Relaxed structures: P-3m1 Ta2C(0001) on I4/mmm BaO2(001)

9 cells of Ta2C(0001) on 5 of BaO2(001), with [1-100] along [110]; the film is strained by −0.2% and −4.0% in the plane and +1.7% along its normal. The learned potential PET-MAD placed the film on the substrate, for up to three pairs of terminations. DFT then relaxed up to 6 Å on each side of the interface, with the rest of the substrate held and the rest of the film rigid, and the same atoms of each slab alone.

The interface (30 Ba, 27 C, 60 O and 54 Ta atoms), relaxed in r2SCAN+rVV10:
171
Lattice="3.7904 3.7904 0 -11.3711 7.5807 0 0 0 48" pbc="T T F"
O -3.794 3.781 6.996
O -0.004 3.781 6.996
O -7.584 7.572 6.996
O -3.794 7.572 6.996
O -7.585 11.362 6.996
Ba -1.901 1.881 7.754
Ba -5.691 5.672 7.754
Ba -1.901 5.672 7.754
Ba -9.481 9.462 7.754
Ba -5.691 9.462 7.754
O -3.797 3.783 8.49
O -0.006 3.783 8.49
O 3.784 3.783 8.49
O -7.587 7.573 8.49
O -3.797 7.573 8.49
O -1.898 1.896 10.393
O 1.892 1.897 10.393
O -5.688 5.687 10.393
O -1.898 5.687 10.393
O -5.688 9.477 10.393
Ba -3.794 3.784 11.134
Ba -0.003 3.784 11.134
Ba -7.584 7.574 11.134
Ba -3.794 7.574 11.134
Ba -7.584 11.365 11.134
O -1.895 1.895 11.872
O 1.895 1.895 11.872
O -5.686 5.686 11.872
O -1.895 5.686 11.872
O -5.686 9.476 11.872
O 0 0 13.788
O -3.79 3.79 13.788
O 0 3.79 13.788
O -7.581 7.581 13.788
O -3.79 7.581 13.788
Ba -1.895 1.895 14.533
Ba 1.895 1.895 14.533
Ba -5.686 5.686 14.533
Ba -1.895 5.686 14.533
Ba -5.686 9.476 14.533
O 0 0 15.278
O -3.79 3.79 15.278
O 0 3.79 15.278
O -7.581 7.581 15.278
O -3.79 7.581 15.278
O -1.895 1.895 17.195
O 1.895 1.895 17.195
O -5.686 5.686 17.195
O -1.895 5.686 17.195
O -5.686 9.476 17.195
Ba 0 0 17.939
Ba -3.79 3.79 17.939
Ba 0 3.79 17.939
Ba -7.581 7.581 17.939
Ba -3.79 7.581 17.939
O -1.895 1.895 18.684
O 1.895 1.895 18.684
O -5.686 5.686 18.684
O -1.895 5.686 18.684
O -5.686 9.476 18.684
O 0 0 20.601
O -3.79 3.79 20.601
O 0 3.79 20.601
O -7.581 7.581 20.601
O -3.79 7.581 20.601
Ba -1.896 1.895 21.411
Ba 1.89 1.897 21.404
Ba -5.682 5.679 21.405
Ba -1.894 5.683 21.411
Ba -5.688 9.472 21.389
O -3.789 3.786 22.069
O -0.003 3.79 22.068
O -7.583 7.577 22.061
O -3.8 7.583 22.066
O -7.577 11.36 22.066
O -1.904 1.905 24.221
O 1.89 1.891 24.177
O -5.687 5.677 24.173
O -1.883 5.675 24.221
O -5.701 9.457 24.284
Ba -7.585 7.573 24.534
Ba -3.792 3.8 24.591
Ba 0.012 3.786 24.588
Ba 3.78 3.795 24.568
Ba -3.783 7.566 24.569
O -7.827 7.344 27.248
O 0.221 0.695 27.324
O 1.093 3.59 27.327
O -4.003 4.897 27.325
O -3.113 7.818 27.325
Ta -0.21 2.371 28.482
Ta 2.78 3.197 28.486
Ta -5.226 3.596 28.481
Ta -2.338 4.415 28.518
Ta 0.608 5.257 28.516
Ta -7.414 5.713 28.466
Ta -4.4 6.58 28.489
Ta -9.462 7.766 28.466
Ta -6.623 8.553 28.477
C -1.466 1.065 29.733
C 1.47 1.902 29.717
C -5.696 5.274 29.715
C -2.738 6.129 29.733
C -3.548 3.208 29.786
C -0.598 4.048 29.786
C -7.776 7.4 29.844
C -4.843 8.266 29.755
C -6.911 10.333 29.754
Ta 0.237 0.675 30.995
Ta -1.862 2.776 31.017
Ta 1.085 3.622 31.004
Ta -3.975 4.889 31.005
Ta -1.029 5.733 31.018
Ta -9.041 6.135 31.039
Ta -6.069 6.98 31.023
Ta -3.129 7.831 30.996
Ta -8.195 9.106 31.024
Ta -0.158 2.382 33.47
Ta 2.79 3.224 33.47
Ta -5.212 3.645 33.47
Ta -2.264 4.487 33.47
Ta 0.684 5.33 33.47
Ta -7.318 5.751 33.47
Ta -4.37 6.593 33.47
Ta -9.423 7.856 33.47
Ta -6.475 8.699 33.47
C -1.42 1.121 34.751
C 1.528 1.964 34.751
C -3.526 3.227 34.751
C -0.578 4.07 34.751
C -5.631 5.333 34.751
C -2.683 6.175 34.751
C -7.737 7.439 34.751
C -4.789 8.281 34.751
C -6.895 10.387 34.751
Ta 0.269 0.704 36.032
Ta -1.837 2.809 36.032
Ta 1.111 3.652 36.032
Ta -3.942 4.915 36.032
Ta -0.994 5.758 36.032
Ta -8.996 6.179 36.032
Ta -6.048 7.021 36.032
Ta -3.1 7.863 36.032
Ta -8.154 9.127 36.032
Ta -0.13 2.405 38.466
Ta 2.818 3.248 38.466
Ta -5.184 3.669 38.466
Ta -2.236 4.511 38.466
Ta 0.712 5.353 38.466
Ta -7.29 5.774 38.466
Ta -4.342 6.617 38.466
Ta -9.396 7.88 38.466
Ta -6.448 8.723 38.466
C -1.388 1.149 39.754
C 1.56 1.992 39.754
C -3.494 3.255 39.754
C -0.546 4.097 39.754
C -5.6 5.361 39.754
C -2.652 6.203 39.754
C -7.705 7.466 39.754
C -4.758 8.309 39.754
C -6.863 10.415 39.754
Ta 0.297 0.731 41.047
Ta -1.809 2.837 41.047
Ta 1.139 3.679 41.047
Ta -3.914 4.942 41.047
Ta -0.966 5.785 41.047
Ta -8.968 6.206 41.047
Ta -6.02 7.048 41.047
Ta -3.072 7.89 41.047
Ta -8.126 9.154 41.047

The strained slab of P-3m1 Ta2C(0001) alone (27 C and 54 Ta atoms), relaxed in r2SCAN+rVV10:
81
Lattice="3.7904 3.7904 0 -11.3711 7.5807 0 0 0 25.6" pbc="T T F"
Ta -0.221 2.316 6.543
Ta 2.727 3.158 6.543
Ta -5.275 3.579 6.543
Ta -2.327 4.421 6.543
Ta 0.621 5.264 6.543
Ta -7.381 5.685 6.543
Ta -4.433 6.527 6.543
Ta -9.487 7.791 6.543
Ta -6.539 8.633 6.543
C -1.48 1.055 7.789
C 1.468 1.897 7.789
C -3.586 3.16 7.789
C -0.638 4.003 7.789
C -5.692 5.266 7.789
C -2.744 6.109 7.789
C -7.797 7.372 7.789
C -4.849 8.214 7.789
C -6.955 10.32 7.789
Ta 0.212 0.64 9.048
Ta -1.894 2.746 9.048
Ta 1.054 3.588 9.048
Ta -3.999 4.851 9.048
Ta -1.051 5.694 9.048
Ta -9.053 6.115 9.048
Ta -6.105 6.957 9.048
Ta -3.157 7.8 9.048
Ta -8.211 9.063 9.048
Ta -0.175 2.361 11.518
Ta 2.773 3.203 11.518
Ta -5.229 3.624 11.518
Ta -2.281 4.467 11.518
Ta 0.667 5.309 11.518
Ta -7.334 5.73 11.518
Ta -4.386 6.572 11.518
Ta -9.44 7.836 11.518
Ta -6.492 8.678 11.518
C -1.437 1.101 12.8
C 1.512 1.943 12.8
C -3.542 3.207 12.8
C -0.594 4.049 12.8
C -5.648 5.312 12.8
C -2.7 6.155 12.8
C -7.754 7.418 12.8
C -4.806 8.261 12.8
C -6.912 10.366 12.8
Ta 0.252 0.683 14.081
Ta -1.853 2.789 14.081
Ta 1.095 3.631 14.081
Ta -3.959 4.895 14.081
Ta -1.011 5.737 14.081
Ta -9.013 6.158 14.081
Ta -6.065 7 14.081
Ta -3.117 7.843 14.081
Ta -8.171 9.106 14.081
Ta -0.147 2.385 16.515
Ta 2.801 3.227 16.515
Ta -5.201 3.648 16.515
Ta -2.253 4.49 16.515
Ta 0.695 5.333 16.515
Ta -7.307 5.754 16.515
Ta -4.359 6.596 16.515
Ta -9.412 7.86 16.515
Ta -6.464 8.702 16.515
C -1.405 1.129 17.802
C 1.543 1.971 17.802
C -3.511 3.234 17.802
C -0.563 4.077 17.802
C -5.617 5.34 17.802
C -2.668 6.182 17.802
C -7.722 7.446 17.802
C -4.774 8.288 17.802
C -6.88 10.394 17.802
Ta 0.28 0.71 19.096
Ta -1.825 2.816 19.096
Ta 1.123 3.658 19.096
Ta -3.931 4.922 19.096
Ta -0.983 5.764 19.096
Ta -8.985 6.185 19.096
Ta -6.037 7.027 19.096
Ta -3.089 7.87 19.096
Ta -8.143 9.133 19.096
